Relaxed crystal structures

WMnCo2 (Fm-3m), relaxed in r2SCAN:
{"group": "Fm-3m", "cell": {"a": 5.874}, "sites": [["Co", "8c", 0.25, 0.25, 0.25], ["Mn", "4a", 0, 0, 0], ["W", "4b", 0.5, 0.5, 0.5]]}

Rh2MnSi (Pnma), relaxed in r2SCAN:
{"group": "Pnma", "cell": {"a": 5.775, "b": 7.01, "c": 5.489}, "sites": [["Rh", "8d", 0.1836, 0.0324, 0.3112], ["Mn", "4c", -0.0172, 0.25, 0.9504], ["Si", "4c", 0.9142, 0.25, 0.4616]]}

Rh2MnSi (Pmma), relaxed in r2SCAN:
{"group": "Pmma", "cell": {"a": 4.286, "b": 2.905, "c": 8.594}, "sites": [["Rh", "2f", 0.25, 0.5, 0.8378], ["Rh", "2f", 0.25, 0.5, 0.3933], ["Mn", "2e", 0.25, 0, 0.1063], ["Si", "2e", 0.25, 0, 0.6216]]}

Rh2MnSi (R-3m), relaxed in r2SCAN:
{"group": "R-3m", "cell": {"a": 4.224, "c": 20.605}, "sites": [["Rh", "3a", 0, 0, 0], ["Rh", "3b", 0, 0, 0.5], ["Rh", "6c", 0, 0, 0.2377], ["Mn", "6c", 0, 0, 0.3724], ["Si", "6c", 0, 0, 0.1188]]}
